Relaxed structures: P-4m2 AlInAs2(100) [zincblende (110)] on P63/mmc K3Bi(0001)

5 cells of AlInAs2(100) on 4 of K3Bi(0001), with [001] along [11-20]; the film is strained by +3.9% and +2.6% in the plane and −2.1% along its normal. The learned potential PET-MAD placed the film on the substrate, for up to three pairs of terminations. DFT then relaxed up to 6 Å on each side of the interface, with the rest of the substrate held and the rest of the film rigid, and the same atoms of each slab alone.

The interface (30 Al, 60 As, 20 Bi, 30 In and 60 K atoms), relaxed in r2SCAN+rVV10:
200
Lattice="6.1286 0 0 0 21.23 0 0 0 64" pbc="T T F"
K 0.005 3.541 6.661
K 3.07 8.849 6.661
K 0.005 14.156 6.661
K 3.07 19.464 6.661
Bi 3.071 1.774 8.428
Bi 0.007 7.082 8.428
Bi 3.071 12.389 8.428
Bi 0.007 17.697 8.428
K 0.007 0.003 8.501
K 3.071 5.31 8.501
K 0.007 10.618 8.501
K 3.071 15.925 8.501
K 6.125 3.537 10.308
K 3.061 8.845 10.308
K 6.125 14.152 10.308
K 3.061 19.46 10.308
K 3.064 1.769 12.112
K 0 7.077 12.112
K 3.064 12.384 12.112
K 0 17.692 12.112
K 0 0 13.927
Bi 0 3.538 13.927
K 3.064 5.308 13.927
Bi 3.064 8.846 13.927
K 0 10.615 13.927
Bi 0 14.153 13.927
K 3.064 15.923 13.927
Bi 3.064 19.461 13.927
K 3.064 1.769 15.742
K 0 7.077 15.742
K 3.064 12.384 15.742
K 0 17.692 15.742
K 0 3.538 17.54
K 3.064 8.846 17.54
K 0 14.153 17.54
K 3.064 19.461 17.54
K 0 0 19.355
Bi 3.064 1.769 19.355
K 3.064 5.308 19.355
Bi 0 7.077 19.355
K 0 10.615 19.355
Bi 3.064 12.384 19.355
K 3.064 15.923 19.355
Bi 0 17.692 19.355
K 0 3.538 21.17
K 3.064 8.846 21.17
K 0 14.153 21.17
K 3.064 19.461 21.17
K 3.064 1.769 22.968
K 0 7.077 22.968
K 3.064 12.384 22.968
K 0 17.692 22.968
K 0 0 24.783
Bi 0 3.538 24.783
K 3.064 5.308 24.783
Bi 3.064 8.846 24.783
K 0 10.615 24.783
Bi 0 14.153 24.783
K 3.064 15.923 24.783
Bi 3.064 19.461 24.783
K 3.064 1.769 26.598
K 0 7.077 26.598
K 3.064 12.384 26.598
K 0 17.692 26.598
K 3.046 8.552 28.339
K 3.015 19.292 28.463
K 6.102 3.696 28.731
K 6.127 14.409 28.676
K 5.998 10.705 29.767
Bi 2.864 1.74 30.118
Bi 2.971 12.431 30.146
K 5.9 0.072 30.23
Bi 6.125 7.186 30.183
Bi 0.022 17.775 30.276
K 3.2 5.27 31.097
K 3.22 15.919 31.257
K 2.768 9.102 31.752
K 2.705 19.605 32.153
K 0.64 13.326 32.782
K 1.345 2.597 33.231
As 3.737 0.462 34.594
As 3.721 4.732 34.583
As 3.681 13.241 34.557
As 3.694 17.47 34.591
As 3.715 8.981 34.73
Al 4.826 6.85 35.264
Al 4.754 19.565 35.382
Al 4.673 11.125 35.452
Al 4.639 15.362 35.469
Al 4.58 2.601 35.572
In 2.165 0.458 36.795
In 2.157 4.73 36.78
In 2.082 8.98 36.82
In 2.165 13.256 36.809
In 2.125 17.461 36.759
As 0.515 2.594 36.893
As 0.498 6.831 36.913
As 0.499 11.141 36.913
As 0.485 15.347 36.906
As 0.504 19.585 36.927
As 3.785 0.476 38.901
Al 5.16 2.603 38.917
As 3.781 4.73 38.889
Al 5.15 6.854 38.933
As 3.765 8.975 38.89
Al 5.15 11.099 38.934
As 3.784 13.225 38.908
Al 5.153 15.354 38.932
As 3.763 17.466 38.877
Al 5.151 19.578 38.937
In 2.096 0.479 40.944
As 0.475 2.607 40.945
In 2.096 4.725 40.944
As 0.475 6.853 40.945
In 2.096 8.971 40.944
As 0.475 11.099 40.945
In 2.096 13.217 40.944
As 0.475 15.345 40.945
In 2.096 17.463 40.944
As 0.475 19.591 40.945
As 3.796 0.475 42.971
Al 5.166 2.601 42.972
As 3.796 4.721 42.971
Al 5.166 6.847 42.972
As 3.796 8.967 42.971
Al 5.166 11.093 42.972
As 3.796 13.213 42.971
Al 5.166 15.339 42.972
As 3.796 17.459 42.971
Al 5.166 19.585 42.972
In 2.096 0.479 44.999
As 0.475 2.607 44.999
In 2.096 4.725 44.999
As 0.475 6.853 44.999
In 2.096 8.971 44.999
As 0.475 11.099 44.999
In 2.096 13.217 44.999
As 0.475 15.345 44.999
In 2.096 17.463 44.999
As 0.475 19.591 44.999
As 3.796 0.475 47.025
Al 5.166 2.601 47.027
As 3.796 4.721 47.025
Al 5.166 6.847 47.027
As 3.796 8.967 47.025
Al 5.166 11.093 47.027
As 3.796 13.213 47.025
Al 5.166 15.339 47.027
As 3.796 17.459 47.025
Al 5.166 19.585 47.027
In 2.096 0.479 49.053
As 0.475 2.607 49.054
In 2.096 4.725 49.053
As 0.475 6.853 49.054
In 2.096 8.971 49.053
As 0.475 11.099 49.054
In 2.096 13.217 49.053
As 0.475 15.345 49.054
In 2.096 17.463 49.053
As 0.475 19.591 49.054
As 3.796 0.475 51.08
Al 5.166 2.601 51.081
As 3.796 4.721 51.08
Al 5.166 6.847 51.081
As 3.796 8.967 51.08
Al 5.166 11.093 51.081
As 3.796 13.213 51.08
Al 5.166 15.339 51.081
As 3.796 17.459 51.08
Al 5.166 19.585 51.081
In 2.085 0.479 53.083
As 0.446 2.602 53.117
In 2.085 4.725 53.083
As 0.446 6.848 53.117
In 2.085 8.971 53.083
As 0.446 11.094 53.117
In 2.085 13.217 53.083
As 0.446 15.34 53.117
In 2.085 17.463 53.083
As 0.446 19.586 53.117
As 3.795 0.475 55.156
Al 5.159 2.598 55.197
As 3.795 4.721 55.156
Al 5.159 6.844 55.197
As 3.795 8.967 55.156
Al 5.159 11.09 55.197
As 3.795 13.213 55.156
Al 5.159 15.336 55.197
As 3.795 17.459 55.156
Al 5.159 19.582 55.197
In 1.656 0.473 56.659
In 1.656 4.719 56.659
In 1.656 8.965 56.659
In 1.656 13.211 56.659
In 1.656 17.457 56.659
As 0.3 2.595 57.306
As 0.3 6.84 57.306
As 0.3 11.086 57.306
As 0.3 15.333 57.306
As 0.3 19.578 57.306

The strained slab of P-4m2 AlInAs2(100) [zincblende (110)] alone (30 Al, 60 As and 30 In atoms), relaxed in r2SCAN+rVV10:
120
Lattice="6.1286 0 0 0 21.23 0 0 0 35.84" pbc="T T F"
As 3.617 0.477 6.564
As 3.616 4.724 6.562
As 3.615 8.969 6.561
As 3.615 13.214 6.561
As 3.617 17.46 6.563
Al 4.689 2.6 7.297
Al 4.689 6.847 7.296
Al 4.689 11.091 7.295
Al 4.689 15.336 7.296
Al 4.689 19.583 7.297
In 2.051 0.476 8.718
In 2.051 4.723 8.717
In 2.051 8.969 8.717
In 2.051 13.214 8.717
In 2.051 17.46 8.718
As 0.44 2.6 8.863
As 0.439 6.846 8.863
As 0.439 11.091 8.863
As 0.439 15.337 8.863
As 0.44 19.583 8.863
As 3.699 0.477 10.833
As 3.699 4.723 10.832
As 3.698 8.969 10.832
As 3.698 13.215 10.832
As 3.699 17.461 10.832
Al 5.09 2.6 10.884
Al 5.089 6.846 10.884
Al 5.089 11.092 10.883
Al 5.09 15.338 10.884
Al 5.09 19.584 10.884
In 2.028 0.472 12.891
As 0.407 2.6 12.891
In 2.028 4.718 12.891
As 0.407 6.846 12.891
In 2.028 8.964 12.891
As 0.407 11.092 12.891
In 2.028 13.211 12.891
As 0.407 15.338 12.891
In 2.028 17.456 12.891
As 0.407 19.584 12.891
As 3.728 0.468 14.917
Al 5.098 2.594 14.919
As 3.728 4.714 14.917
Al 5.098 6.84 14.919
As 3.728 8.96 14.917
Al 5.098 11.086 14.919
As 3.728 13.206 14.917
Al 5.098 15.332 14.919
As 3.728 17.452 14.917
Al 5.098 19.578 14.919
In 2.028 0.472 16.945
As 0.407 2.6 16.946
In 2.028 4.718 16.945
As 0.407 6.846 16.946
In 2.028 8.964 16.945
As 0.407 11.092 16.946
In 2.028 13.211 16.945
As 0.407 15.338 16.946
In 2.028 17.456 16.945
As 0.407 19.584 16.946
As 3.728 0.468 18.972
Al 5.098 2.594 18.973
As 3.728 4.714 18.972
Al 5.098 6.84 18.973
As 3.728 8.96 18.972
Al 5.098 11.086 18.973
As 3.728 13.206 18.972
Al 5.098 15.332 18.973
As 3.728 17.452 18.972
Al 5.098 19.578 18.973
In 2.028 0.472 21
As 0.407 2.6 21
In 2.028 4.718 21
As 0.407 6.846 21
In 2.028 8.964 21
As 0.407 11.092 21
In 2.028 13.211 21
As 0.407 15.338 21
In 2.028 17.456 21
As 0.407 19.584 21
As 3.728 0.468 23.026
Al 5.098 2.594 23.028
As 3.728 4.714 23.026
Al 5.098 6.84 23.028
As 3.728 8.96 23.026
Al 5.098 11.086 23.028
As 3.728 13.206 23.026
Al 5.098 15.332 23.028
As 3.728 17.452 23.026
Al 5.098 19.578 23.028
In 2.017 0.472 25.029
In 2.017 4.718 25.029
In 2.017 8.964 25.029
In 2.017 13.21 25.029
In 2.017 17.456 25.029
As 0.378 2.595 25.063
As 0.378 6.841 25.063
As 0.378 11.087 25.063
As 0.378 15.333 25.063
As 0.378 19.579 25.063
As 3.726 0.468 27.103
Al 5.091 2.591 27.143
As 3.726 4.714 27.103
Al 5.091 6.837 27.143
As 3.726 8.96 27.103
Al 5.091 11.083 27.143
As 3.726 13.206 27.103
Al 5.091 15.329 27.143
As 3.726 17.452 27.103
Al 5.091 19.575 27.143
In 1.588 0.466 28.606
In 1.588 4.712 28.606
In 1.588 8.958 28.606
In 1.588 13.204 28.606
In 1.588 17.45 28.606
As 0.232 2.588 29.252
As 0.232 6.834 29.252
As 0.232 11.08 29.252
As 0.232 15.326 29.252
As 0.232 19.572 29.252

The interface (30 Al, 60 As, 20 Bi, 30 In and 60 K atoms), relaxed in r2SCAN+rVV10:
200
Lattice="6.1286 0 0 0 21.23 0 0 0 64" pbc="T T F"
K 0.005 3.541 6.644
K 3.07 8.849 6.644
K 0.005 14.156 6.644
K 3.07 19.464 6.644
Bi 3.071 1.774 8.411
Bi 0.007 7.082 8.411
Bi 3.071 12.389 8.411
Bi 0.007 17.697 8.411
K 0.007 0.003 8.484
K 3.071 5.31 8.484
K 0.007 10.618 8.484
K 3.071 15.925 8.484
K 6.125 3.537 10.291
K 3.061 8.845 10.291
K 6.125 14.152 10.291
K 3.061 19.46 10.291
K 3.064 1.769 12.095
K 0 7.077 12.095
K 3.064 12.384 12.095
K 0 17.692 12.095
K 0 0 13.91
Bi 0 3.538 13.91
K 3.064 5.308 13.91
Bi 3.064 8.846 13.91
K 0 10.615 13.91
Bi 0 14.153 13.91
K 3.064 15.923 13.91
Bi 3.064 19.461 13.91
K 3.064 1.769 15.725
K 0 7.077 15.725
K 3.064 12.384 15.725
K 0 17.692 15.725
K 0 3.538 17.523
K 3.064 8.846 17.523
K 0 14.153 17.523
K 3.064 19.461 17.523
K 0 0 19.338
Bi 3.064 1.769 19.338
K 3.064 5.308 19.338
Bi 0 7.077 19.338
K 0 10.615 19.338
Bi 3.064 12.384 19.338
K 3.064 15.923 19.338
Bi 0 17.692 19.338
K 0 3.538 21.153
K 3.064 8.846 21.153
K 0 14.153 21.153
K 3.064 19.461 21.153
K 3.064 1.769 22.951
K 0 7.077 22.951
K 3.064 12.384 22.951
K 0 17.692 22.951
K 0 0 24.766
Bi 0 3.538 24.766
K 3.064 5.308 24.766
Bi 3.064 8.846 24.766
K 0 10.615 24.766
Bi 0 14.153 24.766
K 3.064 15.923 24.766
Bi 3.064 19.461 24.766
K 3.064 1.769 26.581
K 0 7.077 26.581
K 3.064 12.384 26.581
K 0 17.692 26.581
K 3.07 19.45 28.42
K 2.971 8.594 28.452
K 6.053 3.797 28.62
K 5.961 14.209 28.773
K 5.946 0.105 29.953
K 5.855 10.67 30.008
Bi 2.836 12.437 30.049
Bi 2.922 1.796 30.072
Bi 5.999 7.144 30.345
K 2.932 15.845 31.237
K 3.014 5.329 31.27
Bi 5.827 17.841 31.281
K 2.66 19.928 31.836
K 2.544 9.176 32.026
K 0.29 2.814 32.592
K 1.034 13.378 32.975
In 4.976 17.718 34.179
As 3.132 15.652 34.541
As 3.126 2.858 34.554
As 3.022 7.078 34.593
As 3.099 11.275 34.633
As 3.197 19.695 34.775
In 4.521 9.142 35.145
In 4.417 0.65 35.183
In 4.453 5.01 35.185
In 4.343 13.498 35.217
As 0.336 17.686 36.515
As 0.461 0.699 36.645
As 0.436 13.478 36.632
Al 1.822 15.68 36.621
Al 1.817 2.829 36.674
As 0.427 4.95 36.703
Al 1.769 7.081 36.707
As 0.417 9.199 36.746
Al 1.776 11.324 36.71
Al 1.793 19.716 36.725
In 4.85 17.687 38.634
In 4.834 0.685 38.716
As 3.198 2.817 38.743
As 3.192 7.072 38.747
In 4.828 13.491 38.723
As 3.181 15.589 38.722
In 4.804 4.938 38.755
In 4.781 9.216 38.77
As 3.194 11.353 38.753
As 3.2 19.799 38.772
As 0.381 0.71 40.758
Al 1.751 2.835 40.76
As 0.381 4.956 40.758
Al 1.751 7.081 40.76
As 0.381 9.202 40.758
Al 1.751 11.327 40.76
As 0.381 13.448 40.758
Al 1.751 15.573 40.76
As 0.381 17.694 40.758
Al 1.751 19.819 40.76
In 4.809 0.714 42.786
As 3.189 2.841 42.787
In 4.809 4.96 42.786
As 3.189 7.087 42.787
In 4.809 9.206 42.786
As 3.189 11.333 42.787
In 4.809 13.452 42.786
As 3.189 15.579 42.787
In 4.809 17.698 42.786
As 3.189 19.825 42.787
As 0.381 0.71 44.812
Al 1.751 2.835 44.814
As 0.381 4.956 44.812
Al 1.751 7.081 44.814
As 0.381 9.202 44.812
Al 1.751 11.327 44.814
As 0.381 13.448 44.812
Al 1.751 15.573 44.814
As 0.381 17.694 44.812
Al 1.751 19.819 44.814
In 4.809 0.714 46.84
As 3.189 2.841 46.841
In 4.809 4.96 46.84
As 3.189 7.087 46.841
In 4.809 9.206 46.84
As 3.189 11.333 46.841
In 4.809 13.452 46.84
As 3.189 15.579 46.841
In 4.809 17.698 46.84
As 3.189 19.825 46.841
As 0.381 0.71 48.867
Al 1.751 2.835 48.869
As 0.381 4.956 48.867
Al 1.751 7.081 48.869
As 0.381 9.202 48.867
Al 1.751 11.327 48.869
As 0.381 13.448 48.867
Al 1.751 15.573 48.869
As 0.381 17.694 48.867
Al 1.751 19.819 48.869
In 4.809 0.714 50.895
As 3.189 2.841 50.896
In 4.809 4.96 50.895
As 3.189 7.087 50.896
In 4.809 9.206 50.895
As 3.189 11.333 50.896
In 4.809 13.452 50.895
As 3.189 15.579 50.896
In 4.809 17.698 50.895
As 3.189 19.825 50.896
As 0.359 0.721 52.944
Al 1.737 2.844 52.9
As 0.359 4.966 52.944
Al 1.737 7.09 52.9
As 0.359 9.213 52.944
Al 1.737 11.335 52.9
As 0.359 13.459 52.944
Al 1.737 15.582 52.9
As 0.359 17.704 52.944
Al 1.737 19.828 52.9
As 3.217 2.84 54.909
As 3.217 7.086 54.909
As 3.217 11.332 54.909
As 3.217 15.578 54.909
As 3.217 19.824 54.909
In 4.831 0.717 55.052
In 4.831 4.963 55.052
In 4.831 9.209 55.052
In 4.831 13.455 55.052
In 4.831 17.701 55.052
Al 1.365 2.844 56.495
Al 1.365 7.09 56.495
Al 1.365 11.336 56.495
Al 1.365 15.582 56.495
Al 1.365 19.828 56.495
As 0.28 0.717 57.197
As 0.28 4.963 57.197
As 0.28 9.209 57.197
As 0.28 13.455 57.197
As 0.28 17.701 57.197

The strained slab of P-4m2 AlInAs2(100) [zincblende (110)] alone (30 Al, 60 As and 30 In atoms), relaxed in r2SCAN+rVV10:
120
Lattice="6.1286 0 0 0 21.23 0 0 0 35.84" pbc="T T F"
As 2.929 2.844 6.588
As 2.93 7.089 6.588
As 2.929 11.333 6.588
As 2.929 15.578 6.588
As 2.929 19.826 6.588
In 4.285 0.721 7.236
In 4.286 4.968 7.234
In 4.287 9.213 7.232
In 4.286 13.457 7.234
In 4.285 17.704 7.236
As 0.296 0.723 8.737
Al 1.661 2.846 8.698
As 0.296 4.969 8.737
Al 1.661 7.092 8.697
As 0.295 9.215 8.736
Al 1.661 11.337 8.697
As 0.296 13.46 8.737
Al 1.661 15.583 8.698
As 0.296 17.706 8.738
Al 1.661 19.829 8.698
In 4.714 0.726 10.81
As 3.076 2.85 10.777
In 4.714 4.972 10.81
As 3.076 7.096 10.777
In 4.714 9.218 10.81
As 3.076 11.342 10.777
In 4.714 13.464 10.81
As 3.076 15.588 10.778
In 4.714 17.71 10.81
As 3.076 19.834 10.778
As 0.296 0.722 12.813
Al 1.666 2.848 12.815
As 0.296 4.968 12.813
Al 1.666 7.094 12.815
As 0.296 9.214 12.813
Al 1.666 11.34 12.815
As 0.296 13.46 12.813
Al 1.666 15.586 12.815
As 0.296 17.706 12.813
Al 1.666 19.832 12.815
In 4.725 0.727 14.841
As 3.104 2.854 14.842
In 4.725 4.973 14.841
As 3.104 7.1 14.842
In 4.725 9.219 14.841
As 3.104 11.346 14.842
In 4.725 13.465 14.841
As 3.104 15.592 14.842
In 4.725 17.711 14.841
As 3.104 19.838 14.842
As 0.296 0.722 16.867
Al 1.666 2.848 16.869
As 0.296 4.968 16.867
Al 1.666 7.094 16.869
As 0.296 9.214 16.867
Al 1.666 11.34 16.869
As 0.296 13.46 16.867
Al 1.666 15.586 16.869
As 0.296 17.706 16.867
Al 1.666 19.832 16.869
In 4.725 0.727 18.895
As 3.104 2.854 18.896
In 4.725 4.973 18.895
As 3.104 7.1 18.896
In 4.725 9.219 18.895
As 3.104 11.346 18.896
In 4.725 13.465 18.895
As 3.104 15.592 18.896
In 4.725 17.711 18.895
As 3.104 19.838 18.896
As 0.296 0.722 20.922
Al 1.666 2.848 20.924
As 0.296 4.968 20.922
Al 1.666 7.094 20.924
As 0.296 9.214 20.922
Al 1.666 11.34 20.924
As 0.296 13.46 20.922
Al 1.666 15.586 20.924
As 0.296 17.706 20.922
Al 1.666 19.832 20.924
In 4.725 0.727 22.95
In 4.725 4.973 22.95
In 4.725 9.219 22.95
In 4.725 13.465 22.95
In 4.725 17.711 22.95
As 3.104 2.854 22.951
As 3.104 7.1 22.951
As 3.104 11.346 22.951
As 3.104 15.592 22.951
As 3.104 19.838 22.951
As 0.274 0.733 24.999
Al 1.653 2.856 24.955
As 0.274 4.979 24.999
Al 1.653 7.102 24.955
As 0.274 9.225 24.999
Al 1.653 11.348 24.955
As 0.274 13.471 24.999
Al 1.653 15.594 24.955
As 0.274 17.717 24.999
Al 1.653 19.84 24.955
As 3.133 2.853 26.964
As 3.133 7.099 26.964
As 3.133 11.345 26.964
As 3.133 15.591 26.964
As 3.133 19.837 26.964
In 4.747 0.73 27.107
In 4.747 4.976 27.107
In 4.747 9.222 27.107
In 4.747 13.468 27.107
In 4.747 17.714 27.107
Al 1.28 2.857 28.55
Al 1.28 7.103 28.55
Al 1.28 11.349 28.55
Al 1.28 15.595 28.55
Al 1.28 19.841 28.55
As 0.196 0.73 29.252
As 0.196 4.976 29.252
As 0.196 9.222 29.252
As 0.196 13.468 29.252
As 0.196 17.714 29.252
